Relaxed structures: Pm-3m Ti3AlC(100) on R-3m Bi2Se3(0001)

5 cells of Ti3AlC(100) on 6 of Bi2Se3(0001), with [010] along [1-210]; the film is strained by +3.5% and −0.4% in the plane and −0.7% along its normal. The learned potential PET-MAD placed the film on the substrate, for up to three pairs of terminations. DFT then relaxed up to 6 Å on each side of the interface, with the rest of the substrate held and the rest of the film rigid, and the same atoms of each slab alone.

The interface (15 Al, 36 Bi, 15 C, 54 Se and 45 Ti atoms), relaxed in r2SCAN+rVV10:
165
Lattice="4.1476 0 0 0 21.5513 0 0 0 53.76" pbc="T T F"
Se 0.008 0.007 6.853
Se 2.082 3.599 6.853
Se 0.008 7.19 6.853
Se 2.082 10.782 6.853
Se 0.008 14.374 6.853
Se 2.082 17.966 6.853
Bi 2.08 1.204 8.392
Bi 0.006 4.795 8.392
Bi 2.08 8.387 8.392
Bi 0.006 11.979 8.392
Bi 2.08 15.571 8.392
Bi 0.006 19.163 8.392
Se 0.005 2.398 10.328
Se 2.079 5.99 10.328
Se 0.005 9.582 10.328
Se 2.079 13.174 10.328
Se 0.005 16.766 10.328
Se 2.079 20.358 10.328
Bi 0 0 12.248
Bi 2.074 3.592 12.248
Bi 0 7.184 12.248
Bi 2.074 10.776 12.248
Bi 0 14.368 12.248
Bi 2.074 17.959 12.248
Se 2.074 1.197 13.806
Se 0 4.789 13.806
Se 2.074 8.381 13.806
Se 0 11.973 13.806
Se 2.074 15.565 13.806
Se 0 19.157 13.806
Se 0 2.395 16.553
Se 2.074 5.987 16.553
Se 0 9.578 16.553
Se 2.074 13.17 16.553
Se 0 16.762 16.553
Se 2.074 20.354 16.553
Bi 0 0 18.112
Bi 2.074 3.592 18.112
Bi 0 7.184 18.112
Bi 2.074 10.776 18.112
Bi 0 14.368 18.112
Bi 2.074 17.959 18.112
Se 2.074 1.197 20.047
Se 0 4.789 20.047
Se 2.074 8.381 20.047
Se 0 11.973 20.047
Se 2.074 15.565 20.047
Se 0 19.157 20.047
Bi 0 2.395 21.983
Bi 2.074 5.987 21.983
Bi 0 9.578 21.983
Bi 2.074 13.17 21.983
Bi 0 16.762 21.983
Bi 2.074 20.354 21.983
Se 0 0 23.541
Se 2.074 3.592 23.541
Se 0 7.184 23.541
Se 2.074 10.776 23.541
Se 0 14.368 23.541
Se 2.074 17.959 23.541
Se 2.074 1.197 26.288
Se 0 4.789 26.288
Se 2.074 8.381 26.288
Se 0 11.973 26.288
Se 2.074 15.565 26.288
Se 0 19.157 26.288
Bi 0 2.395 27.847
Bi 2.074 5.987 27.847
Bi 0 9.578 27.847
Bi 2.074 13.17 27.847
Bi 0 16.762 27.847
Bi 2.074 20.354 27.847
Se 2.06 10.784 29.531
Se 1.996 3.59 29.727
Se 0.037 21.506 29.71
Se 0.017 7.225 29.769
Se 4.14 14.352 29.858
Se 2.093 17.936 29.946
Bi 2.128 15.656 31.451
Bi 3.896 19.534 31.909
Bi 2.925 1.83 32.057
Bi 0.848 4.05 32.173
Bi 4.129 8.277 32.25
Bi 2.071 10.507 32.172
Se 4.103 16.943 33.106
Se 3.353 1.729 34.995
Se 3.336 5.995 35.026
Se 3.358 14.426 35.023
Se 3.36 19.321 35.027
Se 3.367 10.298 35.084
Ti 3.42 16.871 35.861
Ti 3.345 3.841 36.523
Ti 1.269 6.013 36.52
Ti 3.352 8.161 36.525
Ti 1.299 14.664 36.496
C 1.327 16.841 36.538
Ti 1.282 1.773 36.629
Ti 3.362 12.414 36.606
Ti 1.298 19.002 36.574
Ti 1.293 10.297 36.69
Ti 3.356 21.243 36.669
C 1.271 3.889 36.774
C 1.278 8.146 36.762
C 1.286 12.474 36.785
C 1.282 21.201 36.831
Ti 1.29 16.775 38.659
Al 3.353 1.776 38.822
Ti 1.277 3.977 38.802
Ti 1.278 8.103 38.8
Al 3.357 10.338 38.83
Ti 1.285 12.578 38.809
Al 3.359 14.664 38.831
Al 3.359 18.981 38.795
Ti 1.283 21.127 38.835
Al 3.35 6.042 38.856
Ti 1.28 10.362 40.831
C 1.283 16.828 40.801
Ti 3.356 16.823 40.83
Ti 1.282 18.972 40.836
Ti 1.279 1.747 40.859
C 1.279 3.894 40.871
Ti 3.352 3.91 40.895
Ti 1.278 6.051 40.913
C 1.279 8.21 40.87
Ti 3.353 8.191 40.88
C 1.281 12.516 40.875
Ti 3.355 12.529 40.864
Ti 1.282 14.681 40.87
C 1.28 21.141 40.887
Ti 3.354 21.125 40.857
Al 3.353 1.743 42.924
Ti 1.281 3.895 42.928
Al 3.353 6.053 42.924
Ti 1.281 8.206 42.928
Al 3.353 10.363 42.924
Ti 1.281 12.516 42.928
Al 3.353 14.674 42.924
Ti 1.281 16.826 42.928
Al 3.353 18.984 42.924
Ti 1.281 21.136 42.928
Ti 1.281 1.74 44.96
C 1.278 3.895 44.992
Ti 3.352 3.894 44.984
Ti 1.281 6.05 44.96
C 1.278 8.205 44.992
Ti 3.352 8.204 44.984
Ti 1.281 10.36 44.96
C 1.278 12.516 44.992
Ti 3.352 12.515 44.984
Ti 1.281 14.67 44.96
C 1.278 16.826 44.992
Ti 3.352 16.825 44.984
Ti 1.281 18.981 44.96
C 1.278 21.136 44.992
Ti 3.352 21.135 44.984
Al 3.354 1.743 46.881
Al 3.354 6.053 46.881
Al 3.354 10.363 46.881
Al 3.354 14.673 46.881
Al 3.354 18.984 46.881
Ti 1.277 3.896 46.982
Ti 1.277 8.207 46.982
Ti 1.277 12.517 46.982
Ti 1.277 16.827 46.982
Ti 1.277 21.137 46.982

The strained slab of Pm-3m Ti3AlC(100) alone (15 Al, 15 C and 45 Ti atoms), relaxed in r2SCAN+rVV10:
75
Lattice="4.1476 0 0 0 21.5513 0 0 0 24" pbc="T T F"
C 1.249 3.899 6.76
C 1.249 8.21 6.76
C 1.249 12.52 6.76
C 1.249 16.83 6.76
C 1.249 21.14 6.76
Ti 1.249 18.985 7.05
Ti 1.249 1.744 7.05
Ti 3.323 3.899 7.064
Ti 1.249 6.054 7.05
Ti 3.323 8.21 7.064
Ti 1.249 10.365 7.05
Ti 3.323 12.52 7.064
Ti 1.249 14.675 7.05
Ti 3.323 16.83 7.064
Ti 3.323 21.14 7.064
Al 3.323 1.744 8.964
Ti 1.25 3.899 8.97
Al 3.323 6.055 8.964
Ti 1.25 8.209 8.97
Al 3.323 10.365 8.964
Ti 1.25 12.52 8.97
Al 3.323 14.675 8.964
Ti 1.25 16.83 8.97
Al 3.323 18.985 8.964
Ti 1.25 21.14 8.97
C 1.249 3.9 11.034
Ti 3.323 3.899 11.039
C 1.249 8.21 11.034
Ti 3.323 8.209 11.039
C 1.249 12.52 11.035
Ti 3.323 12.52 11.039
C 1.249 16.831 11.034
Ti 3.323 16.83 11.039
C 1.249 21.141 11.034
Ti 3.323 21.14 11.039
Ti 1.25 1.744 11.053
Ti 1.25 6.055 11.053
Ti 1.25 10.365 11.053
Ti 1.25 14.675 11.053
Ti 1.25 18.986 11.053
Al 3.322 1.746 13.105
Ti 1.251 3.898 13.109
Al 3.322 6.056 13.105
Ti 1.251 8.209 13.109
Al 3.322 10.367 13.105
Ti 1.251 12.519 13.109
Al 3.322 14.677 13.105
Ti 1.251 16.829 13.109
Al 3.322 18.987 13.105
Ti 1.251 21.14 13.109
Ti 1.251 1.743 15.141
Ti 1.251 6.053 15.141
Ti 1.251 10.363 15.141
Ti 1.251 14.674 15.141
Ti 1.251 18.984 15.141
C 1.248 3.898 15.172
Ti 3.321 3.897 15.165
C 1.248 8.209 15.172
Ti 3.321 8.207 15.165
C 1.248 12.519 15.172
Ti 3.321 12.518 15.165
C 1.248 16.829 15.172
Ti 3.321 16.828 15.165
C 1.248 21.139 15.172
Ti 3.321 21.138 15.165
Al 3.324 1.746 17.061
Al 3.324 6.056 17.061
Al 3.324 10.366 17.061
Al 3.324 14.677 17.061
Al 3.324 18.987 17.061
Ti 1.247 3.899 17.162
Ti 1.247 8.21 17.162
Ti 1.247 12.52 17.162
Ti 1.247 16.83 17.162
Ti 1.247 21.14 17.162

The interface (15 Al, 36 Bi, 15 C, 54 Se and 45 Ti atoms), relaxed in r2SCAN+rVV10:
165
Lattice="4.1476 0 0 0 21.5513 0 0 0 53.76" pbc="T T F"
Se 0.008 0.007 7.251
Se 2.082 3.599 7.251
Se 0.008 7.19 7.251
Se 2.082 10.782 7.251
Se 0.008 14.374 7.251
Se 2.082 17.966 7.251
Bi 2.08 1.204 8.79
Bi 0.006 4.795 8.79
Bi 2.08 8.387 8.79
Bi 0.006 11.979 8.79
Bi 2.08 15.571 8.79
Bi 0.006 19.163 8.79
Se 0.005 2.398 10.727
Se 2.079 5.99 10.727
Se 0.005 9.582 10.727
Se 2.079 13.174 10.727
Se 0.005 16.766 10.727
Se 2.079 20.358 10.727
Bi 0 0 12.646
Bi 2.074 3.592 12.646
Bi 0 7.184 12.646
Bi 2.074 10.776 12.646
Bi 0 14.368 12.646
Bi 2.074 17.959 12.646
Se 2.074 1.197 14.204
Se 0 4.789 14.204
Se 2.074 8.381 14.204
Se 0 11.973 14.204
Se 2.074 15.565 14.204
Se 0 19.157 14.204
Se 0 2.395 16.951
Se 2.074 5.987 16.951
Se 0 9.578 16.951
Se 2.074 13.17 16.951
Se 0 16.762 16.951
Se 2.074 20.354 16.951
Bi 0 0 18.51
Bi 2.074 3.592 18.51
Bi 0 7.184 18.51
Bi 2.074 10.776 18.51
Bi 0 14.368 18.51
Bi 2.074 17.959 18.51
Se 2.074 1.197 20.445
Se 0 4.789 20.445
Se 2.074 8.381 20.445
Se 0 11.973 20.445
Se 2.074 15.565 20.445
Se 0 19.157 20.445
Bi 0 2.395 22.381
Bi 2.074 5.987 22.381
Bi 0 9.578 22.381
Bi 2.074 13.17 22.381
Bi 0 16.762 22.381
Bi 2.074 20.354 22.381
Se 0 0 23.94
Se 2.074 3.592 23.94
Se 0 7.184 23.94
Se 2.074 10.776 23.94
Se 0 14.368 23.94
Se 2.074 17.959 23.94
Se 2.074 1.197 26.686
Se 0 4.789 26.686
Se 2.074 8.381 26.686
Se 0 11.973 26.686
Se 2.074 15.565 26.686
Se 0 19.157 26.686
Bi 0 2.395 28.245
Bi 2.074 5.987 28.245
Bi 0 9.578 28.245
Bi 2.074 13.17 28.245
Bi 0 16.762 28.245
Bi 2.074 20.354 28.245
Se 2.116 10.866 29.874
Se 0.057 14.37 29.966
Se 2.02 3.562 30.336
Se 4.112 7.105 30.308
Se 2.027 17.943 30.304
Se 4.126 21.531 30.415
Bi 4.018 5.014 32.08
Bi 4.064 18.914 32.144
Bi 1.911 1.191 32.187
Bi 1.155 9.915 32.199
Bi 2.901 14.65 32.317
Bi 3.237 11.817 33.377
Se 1.977 20.302 33.698
Se 4.12 2.235 34.069
Se 1.968 5.452 34.292
Se 3.738 17.031 34.419
Se 1.491 9.368 35.091
Se 1.426 14.059 35.094
Ti 1.503 3.413 36.164
Ti 1.545 11.717 36.224
Ti 1.546 16.417 36.203
Ti 1.589 20.446 36.246
Al 3.647 1.104 36.313
Ti 1.531 7.147 36.296
Al 3.627 18.391 36.494
Al 3.587 5.308 36.563
Al 3.602 9.563 36.585
Al 3.57 14.024 36.576
Ti 1.555 1.079 38.186
Ti 3.642 20.549 38.22
C 1.528 3.212 38.256
Ti 3.602 3.152 38.278
C 1.516 7.47 38.324
C 1.53 11.817 38.289
Ti 3.604 11.772 38.28
C 1.538 16.158 38.273
Ti 3.612 16.212 38.343
Ti 1.55 18.339 38.331
C 1.569 20.489 38.303
Ti 1.52 5.324 38.435
Ti 3.591 7.441 38.369
Ti 1.525 9.627 38.423
Ti 1.524 13.992 38.371
Al 3.612 1.056 40.368
Ti 1.534 3.127 40.353
Al 3.601 5.332 40.41
Ti 1.53 7.52 40.384
Al 3.6 9.666 40.405
Ti 1.529 11.834 40.358
Al 3.603 13.987 40.382
Ti 1.534 16.163 40.36
Al 3.615 18.332 40.38
Ti 1.542 20.514 40.359
Ti 1.534 1.056 42.428
C 1.529 3.212 42.439
Ti 3.602 3.207 42.427
Ti 1.534 5.367 42.428
C 1.529 7.522 42.439
Ti 3.602 7.517 42.427
Ti 1.534 9.677 42.428
C 1.529 11.833 42.439
Ti 3.602 11.827 42.427
Ti 1.534 13.987 42.428
C 1.529 16.143 42.439
Ti 3.602 16.137 42.427
Ti 1.534 18.297 42.428
Ti 3.602 20.448 42.427
C 1.529 20.453 42.439
Al 3.605 1.057 44.503
Ti 1.53 3.21 44.477
Al 3.605 5.368 44.503
Ti 1.53 7.52 44.477
Al 3.605 9.678 44.503
Ti 1.53 11.831 44.477
Al 3.605 13.988 44.503
Ti 1.53 16.141 44.477
Al 3.605 18.299 44.503
Ti 1.53 20.451 44.477
Ti 1.531 1.053 46.38
Ti 3.605 3.21 46.368
Ti 1.531 5.363 46.38
Ti 3.605 7.521 46.368
Ti 1.531 9.674 46.38
Ti 3.605 11.831 46.368
Ti 1.531 13.984 46.38
Ti 3.605 16.141 46.368
Ti 1.531 18.294 46.38
Ti 3.605 20.451 46.368
C 1.531 3.21 46.656
C 1.531 7.52 46.656
C 1.531 11.83 46.656
C 1.531 16.14 46.656
C 1.531 20.451 46.656

The strained slab of Pm-3m Ti3AlC(100) alone (15 Al, 15 C and 45 Ti atoms), relaxed in r2SCAN+rVV10:
75
Lattice="4.1476 0 0 0 21.5513 0 0 0 24" pbc="T T F"
Ti 1.481 3.181 6.782
Ti 1.481 7.492 6.782
Ti 1.481 11.802 6.782
Ti 1.481 16.112 6.782
Ti 1.481 20.422 6.782
Al 3.555 1.026 6.909
Al 3.555 5.337 6.909
Al 3.555 9.647 6.909
Al 3.555 13.957 6.909
Al 3.555 18.267 6.909
Ti 1.481 1.026 8.835
C 1.481 3.182 8.806
Ti 3.555 3.181 8.811
Ti 1.481 5.337 8.835
C 1.481 7.492 8.806
Ti 3.555 7.492 8.811
Ti 1.481 9.647 8.835
C 1.481 11.802 8.806
Ti 3.555 11.802 8.811
Ti 1.481 13.957 8.835
C 1.481 16.112 8.806
Ti 3.555 16.112 8.811
Ti 1.481 18.267 8.835
C 1.481 20.423 8.806
Ti 3.555 20.422 8.811
Al 3.555 1.026 10.887
Ti 1.482 3.181 10.868
Al 3.555 5.337 10.887
Ti 1.482 7.491 10.868
Al 3.555 9.647 10.887
Ti 1.482 11.801 10.868
Al 3.555 13.957 10.887
Ti 1.482 16.112 10.868
Al 3.555 18.267 10.887
Ti 1.482 20.422 10.868
Ti 1.484 1.028 12.934
C 1.479 3.184 12.945
Ti 3.552 3.178 12.934
Ti 1.484 5.338 12.934
C 1.479 7.494 12.945
Ti 3.552 7.489 12.934
Ti 1.484 9.649 12.934
C 1.479 11.804 12.945
Ti 3.552 11.799 12.934
Ti 1.484 13.959 12.934
C 1.479 16.115 12.945
Ti 3.552 16.109 12.934
Ti 1.484 18.269 12.934
C 1.479 20.425 12.945
Ti 3.552 20.419 12.934
Al 3.555 1.029 15.009
Ti 1.48 3.182 14.983
Al 3.555 5.339 15.009
Ti 1.48 7.492 14.983
Al 3.555 9.65 15.009
Ti 1.48 11.802 14.983
Al 3.555 13.96 15.009
Ti 1.48 16.113 14.983
Al 3.555 18.27 15.009
Ti 1.48 20.423 14.983
Ti 1.481 1.025 16.887
Ti 3.555 3.182 16.874
Ti 1.481 5.335 16.887
Ti 3.555 7.492 16.874
Ti 1.481 9.645 16.887
Ti 3.555 11.803 16.874
Ti 1.481 13.956 16.887
Ti 3.555 16.113 16.874
Ti 1.481 18.266 16.887
Ti 3.555 20.423 16.874
C 1.481 3.181 17.163
C 1.481 7.492 17.163
C 1.481 11.802 17.163
C 1.481 16.112 17.163
C 1.481 20.422 17.163
